Relaxed surfaces of YN (Fm-3m)

Miller indices refer to the conventional cell with roughly a = 4.9 Å. A slab's termination, or an adsorbate's site, needn't be the most stable one. Unless it was free, the lattice is the bulk crystal's, which may come from another functional.

A (100) slab (6 N and 6 Y atoms), relaxed in r2SCAN+rVV10:
12
Lattice="3.4539 0 0 0 3.4539 0 0 0 27.5115" pbc="T T F"
Y 0 0 7.709
N 1.727 1.727 7.757
N 0 0 10.073
Y 1.727 1.727 10.093
Y 0 0 12.536
N 1.727 1.727 12.545
N 0 0 14.967
Y 1.727 1.727 14.976
Y 0 0 17.418
N 1.727 1.727 17.439
N 0 0 19.755
Y 1.727 1.727 19.803

A (310) slab (30 N and 30 Y atoms), relaxed in r2SCAN+rVV10:
60
Lattice="4.8846 0 0 0 15.4465 0 0 0 26.8849" pbc="T T F"
Y 0 0.286 7.712
N 2.442 0.273 7.787
N 0 2.342 8.549
Y 2.442 2.392 8.529
N 0 10.247 8.539
Y 2.442 10.25 8.475
Y 0 4.625 9.305
N 2.442 4.627 9.345
Y 0 12.333 9.289
N 2.442 12.284 9.314
N 0 14.73 9.804
Y 2.442 14.672 9.806
Y 2.442 6.838 10.028
N 0 6.828 10.087
Y 0 9.184 10.563
N 2.442 9.237 10.572
Y 0 1.545 10.788
N 2.442 1.568 10.766
N 0 3.852 11.542
N 0 11.637 11.509
Y 2.442 11.607 11.531
Y 2.442 3.832 11.571
Y 0 6.187 12.297
N 2.442 6.211 12.259
Y 0 13.901 12.294
N 2.442 13.897 12.315
N 0 8.507 13.03
Y 2.442 8.508 13.009
N 0 0.781 13.069
Y 2.442 0.766 13.074
Y 0 10.819 13.811
N 2.442 10.804 13.816
Y 0 3.076 13.876
N 2.442 3.078 13.854
N 0 5.373 14.626
Y 2.442 5.398 14.588
N 0 13.134 14.57
Y 2.442 13.13 14.591
N 2.442 7.733 15.343
Y 0 7.753 15.314
Y 0 15.424 15.354
N 2.442 15.394 15.376
N 0 10.017 16.119
Y 2.442 10.04 16.097
N 0 2.348 16.313
Y 2.442 2.401 16.322
N 2.442 4.757 16.798
Y 0 4.747 16.857
N 2.442 12.302 17.081
Y 0 12.359 17.079
N 0 6.958 17.54
Y 2.442 6.96 17.58
N 0 14.747 17.57
Y 2.442 14.698 17.596
N 2.442 1.338 18.346
N 2.442 9.243 18.336
Y 0 1.334 18.41
Y 0 9.193 18.356
N 0 11.312 19.098
Y 2.442 11.299 19.173

A (310) slab (15 N and 15 Y atoms), relaxed in r2SCAN+rVV10:
30
Lattice="4.8846 0 0 0 7.7233 0 0 0 26.1126" pbc="T T F"
Y 0 0.248 7.702
N 2.442 0.242 7.767
N 0 2.312 8.548
Y 2.442 2.358 8.528
Y 0 4.554 9.279
N 2.442 4.568 9.335
N 0 6.949 9.802
Y 2.442 6.906 9.801
Y 0 1.524 10.776
N 2.442 1.558 10.755
N 0 3.882 11.511
Y 2.442 3.869 11.545
Y 0 6.184 12.263
N 2.442 6.194 12.278
N 0 0.772 13.056
Y 2.442 0.772 13.056
Y 0 3.084 13.849
N 2.442 3.074 13.834
N 0 5.386 14.601
Y 2.442 5.399 14.568
Y 0 0.021 15.336
N 2.442 7.71 15.357
N 0 2.319 16.311
Y 2.442 2.362 16.312
Y 0 4.714 16.834
N 2.442 4.7 16.777
Y 2.442 6.91 17.585
N 0 6.956 17.565
N 2.442 1.303 18.346
Y 0 1.297 18.411

A (110) slab (18 N and 18 Y atoms), relaxed in r2SCAN+rVV10:
36
Lattice="4.8846 0 0 0 6.9079 0 0 0 30.8428" pbc="T T F"
N 2.442 -0.001 7.898
Y 0 6.907 7.854
N 0 1.596 9.445
Y 2.442 1.634 9.422
N 0 5.312 9.446
Y 2.442 5.273 9.424
Y 0 3.453 10.966
N 2.442 3.454 11.032
N 2.442 0 11.107
Y 0 0 11.177
Y 2.442 1.741 12.841
Y 2.442 5.167 12.848
N 0 1.738 12.855
N 0 5.171 12.858
N 2.442 0.003 14.539
Y 0 3.454 14.53
N 2.442 3.451 14.533
Y 0 0 14.564
N 0 1.724 16.304
Y 2.442 1.727 16.278
N 0 5.184 16.31
Y 2.442 5.181 16.313
Y 0 3.468 17.995
N 2.442 3.464 17.985
Y 0 6.893 18.002
N 2.442 6.897 17.988
N 0 1.727 19.736
Y 2.442 1.727 19.666
N 0 5.181 19.811
Y 2.442 5.181 19.877
Y 0 0.093 21.421
N 2.442 0.131 21.398
N 2.442 3.323 21.397
Y 0 3.361 21.418
N 0 1.727 22.945
Y 2.442 1.728 22.989

A (210) slab (14 N and 14 Y atoms), relaxed in r2SCAN+rVV10:
28
Lattice="4.8846 0 0 -2.4423 5.4612 0 0 0 29.499" pbc="T T F"
Y 0 0.186 7.752
N 2.442 0.165 7.817
Y 2.442 2.125 8.848
N 0 2.077 8.865
Y 0 4.332 9.696
N 2.442 4.396 9.707
N 2.442 1.121 10.949
Y 0 1.091 10.971
N 0 3.281 12.033
Y 2.442 3.277 12.032
Y 0 5.448 13.097
N 2.442 5.444 13.114
Y 0 2.189 14.205
N 2.442 2.191 14.192
N 0 4.363 15.307
Y 2.442 4.364 15.294
N 0 1.109 16.385
Y 2.442 1.106 16.402
Y 0 3.276 17.467
N 2.442 3.273 17.466
Y 0 0.001 18.528
N 0 5.432 18.55
N 0 2.157 19.793
Y 2.442 2.221 19.803
N 2.442 4.477 20.634
Y 0 4.428 20.651
Y 0 0.907 21.747
N 2.442 0.927 21.682
